Relaxed point defects in AlKC2N4 (I-42d)

Each is one defect in a periodic cell, named by the atoms that it adds and removes. Nearby atoms may have rearranged, and its site needn't be the most stable one. Unless it was free, the lattice is the bulk crystal's, which may come from another functional.

One N vacancy (Al8C16K8N31, charge -1), loosely relaxed in r2SCAN+rVV10:
63
Lattice="8.1111 0 -7.3347 0 -8.1111 -7.3347 0 8.1111 -7.3347" pbc="T T T"
K 8.054 -0.066 -18.228
N 5.365 -0.819 -17.493
C 5.359 -2.04 -17.401
Al 4.062 0.054 -16.496
N 7.41 1.293 -15.654
C 6.183 1.337 -15.615
N 4.961 1.382 -15.573
N 3.27 -1.246 -15.45
K 4.041 -4.021 -14.683
K 4.024 3.98 -14.676
Al 0.104 0.301 -14.322
C 1.69 1.959 -14.227
N 6.806 -3.321 -13.885
N 6.843 4.895 -13.928
C 6.798 -2.101 -13.756
C 6.741 6.13 -13.797
N 6.686 7.339 -13.658
N 6.795 -0.877 -13.64
K 3.842 0.148 -12.908
Al 8.105 4.082 -12.876
N 4.8 -5.355 -12.082
N 7.243 -5.566 -11.969
C 6.023 -5.458 -12.018
N 3.234 -2.679 -12.023
N 4.855 2.712 -11.974
N 3.21 5.345 -12.006
C 2.01 -2.702 -11.916
C 6.081 2.731 -11.914
N 0.79 -2.741 -11.806
N 7.304 2.756 -11.85
Al 4.061 -4.022 -11.042
Al 4.028 4.04 -10.981
N 2.768 -7.263 -10.226
N 5.385 -0.772 -10.198
N 2.701 0.774 -10.157
C 2.745 -6.041 -10.116
N 5.425 -3.223 -10.086
C 5.409 -1.996 -10.141
C 2.695 1.997 -10.063
N 2.74 -4.817 -10.027
N 2.706 3.221 -9.972
N 5.351 4.846 -9.976
K 0.019 -4.098 -9.173
Al 4.061 -0.009 -9.156
K 0.006 4.131 -9.154
N 0.821 -1.376 -8.292
C 2.047 -1.384 -8.239
N 3.272 -1.381 -8.188
N 7.231 1.466 -8.166
C 2.035 6.959 -8.152
N 0.822 7.069 -8.185
N 4.78 1.327 -8.126
C 6.015 1.393 -8.149
Al 0.032 -0.047 -7.269
N 1.341 -4.991 -6.603
N 1.354 3.222 -6.476
C 1.352 2.001 -6.361
N 1.335 0.778 -6.248
Al 0.001 -4.24 -5.588
K 4.051 -0.04 -5.493
C 1.985 -2.838 -4.604
N 0.765 -2.92 -4.517
K 0.001 0.03 -3.495

One N vacancy (Al8C16K8N31, charge -3), loosely relaxed in r2SCAN+rVV10:
63
Lattice="8.1111 0 -7.3347 0 -8.1111 -7.3347 0 8.1111 -7.3347" pbc="T T T"
K 8.015 -0.011 -18.315
N 5.234 -0.761 -17.465
C 5.253 -1.978 -17.383
K 8.11 -4.098 -16.482
Al 3.882 0.079 -16.357
N 7.423 1.268 -15.705
C 6.193 1.38 -15.721
N 4.982 1.497 -15.731
N 3.23 -1.21 -15.321
K 3.935 3.884 -14.634
Al 0.343 0.322 -14.507
C 1.795 1.914 -14.014
N 6.71 -3.3 -13.916
C 6.726 -2.082 -13.781
N 6.889 4.968 -13.845
N 6.768 -0.858 -13.655
C 6.871 6.214 -13.734
N 6.895 7.424 -13.593
Al 8.067 -4.28 -13.058
K 3.809 0.112 -12.971
C 5.983 -5.435 -12.053
N 4.761 -5.312 -12.117
N 3.177 5.311 -12.067
N 7.199 -5.549 -12.004
N 4.891 2.726 -11.961
N 3.262 -2.601 -11.936
C 6.113 2.762 -11.872
C 2.04 -2.636 -11.839
N 7.335 2.802 -11.783
N 0.821 -2.699 -11.725
Al 4.065 -4.002 -11.029
Al 4 4.045 -11
N 2.755 -7.223 -10.316
C 2.731 -6.011 -10.175
N 2.737 0.689 -10.165
N 5.461 -3.259 -10.061
C 5.459 -2.033 -10.097
N 5.44 -0.808 -10.137
C 2.711 1.916 -10.124
N 2.683 3.137 -10.072
N 2.733 -4.787 -10.029
N 5.286 4.899 -9.994
Al 4.081 -0.061 -9.124
K 0.16 4.366 -9.081
N 0.818 -1.394 -8.298
N 0.865 7.082 -8.318
C 2.042 -1.428 -8.242
N 3.267 -1.449 -8.193
C 2 6.405 -8.2
N 4.771 1.242 -8.053
C 6.005 1.39 -8.079
N 7.211 1.54 -8.104
K 3.868 4.266 -7.406
Al 0.005 -0.058 -7.297
N 1.303 -5 -6.697
N 1.325 0.716 -6.254
C 1.355 1.945 -6.285
N 1.383 3.166 -6.329
K 4.119 -0.047 -5.454
Al 0.041 4.128 -5.484
C 1.948 -2.872 -4.698
N 0.729 -2.944 -4.64
K 0.07 -0.053 -3.462

One N vacancy (Al8C16K8N31, charge -2, atomic moments summing to 0.5 μB), loosely relaxed in r2SCAN+rVV10:
63
Lattice="8.1111 0 -7.3347 0 -8.1111 -7.3347 0 8.1111 -7.3347" pbc="T T T"
K 8.075 -0.045 -18.319
N 5.415 -0.84 -17.488
C 5.397 -2.061 -17.389
Al 4.086 0.036 -16.52
N 7.434 1.308 -15.663
C 6.207 1.344 -15.645
N 4.985 1.381 -15.622
N 3.282 -1.268 -15.488
K 4.068 -4.022 -14.663
K 3.926 3.89 -14.639
Al 0.217 0.416 -14.403
C 1.604 1.913 -14.312
N 6.885 4.928 -13.95
N 6.755 -3.265 -13.787
C 6.774 6.17 -13.826
C 6.764 -2.045 -13.687
N 6.739 7.379 -13.693
N 6.799 -0.814 -13.601
K 3.787 0.174 -12.921
N 4.839 -5.351 -12.08
C 6.065 -5.421 -11.978
N 3.232 -2.682 -12.007
N 4.851 2.731 -11.973
N 3.233 5.391 -11.959
N 7.282 -5.489 -11.889
C 2.01 -2.712 -11.887
C 6.078 2.739 -11.939
N 7.302 2.747 -11.904
N 0.792 -2.768 -11.765
Al 4.081 -4.027 -11.048
Al 4.023 4.048 -10.969
K 8.097 0.048 -10.838
N 2.822 -7.289 -10.29
N 5.341 -0.76 -10.178
C 2.775 -6.071 -10.144
N 5.424 -3.21 -10.075
C 5.387 -1.984 -10.125
N 2.656 0.784 -10.121
N 2.767 -4.847 -10.045
C 2.676 2.007 -10.037
N 2.708 3.231 -9.952
N 5.368 4.826 -9.958
K 0.005 4.155 -9.185
K 0.087 -4.182 -9.096
Al 4.002 -0.029 -9.13
N 0.775 -1.39 -8.288
N 0.84 7.106 -8.264
C 2 -1.425 -8.247
N 3.225 -1.441 -8.213
N 7.135 1.458 -8.222
C 2.047 6.967 -8.211
C 5.928 1.364 -8.134
N 4.693 1.273 -8.047
Al 0.028 -0.038 -7.265
N 1.336 -4.961 -6.594
N 1.38 3.228 -6.476
C 1.384 2.006 -6.377
N 1.37 0.781 -6.281
Al 0.058 -4.213 -5.608
Al 0.008 4.097 -5.558
K 4.104 -0.052 -5.497
C 2.002 -2.782 -4.586
N 0.782 -2.842 -4.52

One N vacancy (Al16C32K16N63, charge +1), loosely relaxed in r2SCAN+rVV10:
127
Lattice="-8.1111 8.1111 -7.3347 8.1111 8.1111 -7.3347 -8.1111 -8.1111 -7.3347" pbc="T T T"
C -6.055 5.416 -19.253
N -7.279 5.436 -19.161
N -5.384 8.863 -17.587
C -5.399 10.089 -17.488
N -5.424 3.22 -17.378
N -10.829 4.896 -17.332
K -8.096 4.068 -16.505
Al -4.068 8.088 -16.531
N -8.878 1.353 -15.696
C -2.157 1.396 -15.695
N -7.328 6.793 -15.671
C -10.1 1.384 -15.595
C -6.103 6.776 -15.591
C -2.063 9.425 -15.594
N -3.365 1.343 -15.528
N -11.324 1.402 -15.495
N -4.879 6.771 -15.512
N -3.289 9.432 -15.521
K -12.034 4.098 -14.704
K -4.09 4.078 -14.666
N -1.246 4.726 -13.889
C -6.753 2.036 -13.762
N -6.756 3.261 -13.834
N -9.42 4.864 -13.833
C -1.281 5.957 -13.802
N -1.313 13.13 -13.792
N -9.42 -0.796 -13.678
N -6.758 0.81 -13.69
C -9.436 6.088 -13.738
N -1.317 7.176 -13.715
N -6.769 8.921 -13.662
C -1.286 14.349 -13.715
N -1.262 -0.64 -13.639
K -11.999 -0.034 -12.785
K -4.098 -0.003 -12.834
Al -8.092 4.061 -12.827
K -4.052 8.119 -12.847
Al -0.004 12.229 -12.824
Al -0.076 3.935 -12.718
N -12.943 -2.725 -12.012
N -4.87 -2.7 -12.002
N -11.314 2.674 -12.012
N -3.332 2.725 -11.979
C 2.063 5.283 -11.988
N -4.872 5.419 -11.993
N -3.277 10.858 -11.992
C -6.095 -2.705 -11.926
C -10.09 2.692 -11.913
N 0.842 5.253 -11.861
C -6.097 5.422 -11.906
C -2.052 10.876 -11.917
N -7.319 -2.72 -11.848
N -8.869 2.72 -11.814
C -2.118 2.68 -11.839
N -7.321 5.408 -11.816
N -0.828 10.9 -11.839
N -0.894 2.65 -11.704
Al -4.065 -4.023 -10.984
K -8.092 0.003 -11.007
Al -12.144 4.002 -11.025
Al -4.102 4.082 -10.971
K -0.027 8.106 -11.027
Al 4.047 12.143 -11.004
K -0.066 -0.048 -10.878
N -10.824 -0.835 -10.166
N -2.751 -0.768 -10.19
N -2.751 7.329 -10.156
N 2.667 8.884 -10.234
C -10.838 -2.059 -10.067
C -2.73 -1.992 -10.092
N -5.419 0.841 -10.141
N 2.71 3.201 -10.06
C -2.749 6.105 -10.067
N -5.405 8.969 -10.117
C 2.67 10.109 -10.14
N -10.862 -3.282 -9.967
C -5.432 2.064 -10.045
N -5.432 3.289 -9.953
N -10.859 4.844 -10.003
N -2.752 4.88 -9.986
C -5.403 10.194 -10.034
N -5.389 -4.803 -9.944
K -8.16 -3.987 -9.29
Al -4.068 0.032 -9.166
K -8.126 4.073 -9.159
Al 3.987 8.086 -9.207
K -0.006 4.042 -9.122
Al -4.037 8.179 -9.142
N -9.046 -6.692 -8.529
N -7.287 -1.344 -8.362
N 0.771 6.773 -8.37
C -6.064 -1.337 -8.26
N -8.95 1.299 -8.334
N -0.81 1.342 -8.315
C 1.994 6.751 -8.277
N -7.274 6.939 -8.326
N -4.841 -1.318 -8.157
N -3.259 1.355 -8.153
C -2.035 1.353 -8.233
N 3.219 6.747 -8.188
C -6.055 6.913 -8.178
N -4.838 6.9 -8.044
Al -8.123 -0.034 -7.354
Al 0.013 8.122 -7.355
Al -0.006 0.01 -7.317
K -4.067 4.061 -7.314
K 4.06 4.06 -7.329
C -7.062 -6.481 -6.66
N -6.83 3.267 -6.517
N 1.347 3.257 -6.524
N -1.325 4.868 -6.535
C -6.83 2.042 -6.426
C 1.351 2.033 -6.426
C -1.322 6.09 -6.44
N -6.932 -5.378 -6.294
N -1.331 -0.799 -6.309
N -6.834 0.817 -6.334
K -4.071 0.008 -5.526
Al 0.004 4.06 -5.531
N -4.829 -2.814 -4.771
N -3.25 2.714 -4.682
C -2.025 2.718 -4.608
N -0.8 2.73 -4.53
K -0.009 0.023 -3.745
C -2.75 -2.042 -2.758
N -2.759 -0.818 -2.841
Al -0.121 0.136 -0.176

One N vacancy (Al16C32K16N63, atomic moments summing to 0.5 μB), relaxed in r2SCAN+rVV10:
127
Lattice="-8.1111 8.1111 -7.3347 8.1111 8.1111 -7.3347 -8.1111 -8.1111 -7.3347" pbc="T T T"
C -6.045 5.42 -19.251
N -7.268 5.437 -19.156
N -5.391 8.883 -17.566
C -5.394 10.107 -17.455
N -5.408 3.232 -17.372
N -10.843 4.87 -17.33
K -8.111 4.063 -16.513
Al -4.07 8.091 -16.527
N -8.869 1.343 -15.721
N -7.326 6.785 -15.661
C -10.093 1.37 -15.636
C -2.154 1.394 -15.644
C -6.101 6.769 -15.588
C -2.057 9.42 -15.581
N -3.372 1.326 -15.504
N -11.316 1.385 -15.547
N -4.876 6.764 -15.516
N -3.283 9.421 -15.506
K -4.052 4.056 -14.663
Al -0.008 8.075 -14.672
K -4.03 12.182 -14.668
Al -0.013 0.322 -14.623
K -12.215 3.979 -14.644
N -1.229 4.726 -13.888
C -6.768 2.031 -13.76
N -6.773 3.257 -13.837
N -9.447 4.852 -13.827
C -1.261 5.949 -13.78
N -1.284 13.163 -13.831
N -9.446 -0.786 -13.68
N -6.774 0.806 -13.683
C -9.456 6.076 -13.736
N -1.291 7.174 -13.681
N -6.773 8.92 -13.658
C -1.275 14.388 -13.716
N -1.268 -0.613 -13.594
K -12.121 0.054 -12.861
Al 0.003 12.258 -12.852
K -4.069 0.007 -12.844
Al 0.016 3.838 -12.832
Al -8.101 4.06 -12.827
K -4.038 8.102 -12.843
N -12.933 -2.718 -12.013
N -4.866 -2.7 -12.004
N -11.326 2.702 -11.98
N -3.316 2.719 -12.007
C 2.033 5.277 -11.953
N -4.868 5.405 -12.002
N -3.261 10.87 -12.036
C -2.036 10.888 -11.955
C -6.091 -2.703 -11.924
C -10.103 2.711 -11.888
C -2.096 2.661 -11.894
N 0.813 5.201 -11.856
C -6.091 5.416 -11.912
N -0.813 10.914 -11.868
N -7.315 -2.716 -11.844
N -0.876 2.603 -11.785
N -8.879 2.729 -11.798
N -7.316 5.409 -11.821
Al -4.066 -4.039 -11.003
K -8.107 0.004 -11.004
Al -12.153 4.034 -11.001
Al -4.087 4.061 -10.991
K -0.015 8.075 -11.035
K -0.056 -0.023 -10.911
N -10.833 -0.826 -10.175
N -2.738 -0.792 -10.171
N -5.404 0.819 -10.151
N -2.728 7.299 -10.161
N -5.366 8.924 -10.201
N 2.674 8.895 -10.219
C -10.831 -2.05 -10.079
C -2.73 -2.017 -10.082
C -5.419 2.043 -10.063
C -2.733 6.075 -10.071
C -5.389 10.146 -10.101
C 2.682 10.12 -10.13
N -5.398 -4.852 -10.004
N -10.842 -3.273 -9.982
N 2.728 3.217 -10.01
N -5.421 3.268 -9.978
N -10.842 4.861 -9.989
N -2.747 4.851 -9.986
K -8.12 -4.048 -9.221
Al -4.063 0.013 -9.159
K -0.013 4.032 -9.174
Al -4.04 8.146 -9.162
Al 3.993 8.093 -9.195
K -8.108 4.133 -9.138
N -9.049 -6.663 -8.446
N -7.292 -1.339 -8.363
N 0.771 6.76 -8.363
C -6.07 -1.341 -8.257
N -8.945 1.301 -8.324
N -0.812 1.334 -8.309
C 1.995 6.743 -8.277
N -4.847 -1.332 -8.153
N -3.261 1.345 -8.152
C -2.036 1.345 -8.229
N 3.219 6.741 -8.193
N -7.285 7.052 -8.203
N -4.841 6.864 -8.087
C -6.067 6.958 -8.136
Al 0.004 8.118 -7.356
Al -0.009 0.001 -7.305
K -4.068 4.081 -7.33
C -6.754 -6.439 -6.681
N -6.816 3.279 -6.526
N 1.342 3.256 -6.517
N -1.332 4.876 -6.518
N -6.753 -5.238 -6.373
C 1.346 2.032 -6.42
C -6.815 2.054 -6.431
C -1.34 6.1 -6.431
N -1.34 -0.811 -6.308
N -6.819 0.83 -6.335
K -4.077 -0.013 -5.509
Al 0.002 4.065 -5.522
N -4.854 -2.77 -4.701
N -3.247 2.712 -4.686
C -2.022 2.713 -4.605
N -0.798 2.725 -4.523
Al -4.052 4.038 -3.674
K -0.014 0.024 -3.634
C -2.739 -2.026 -2.753
N -2.759 -0.804 -2.849
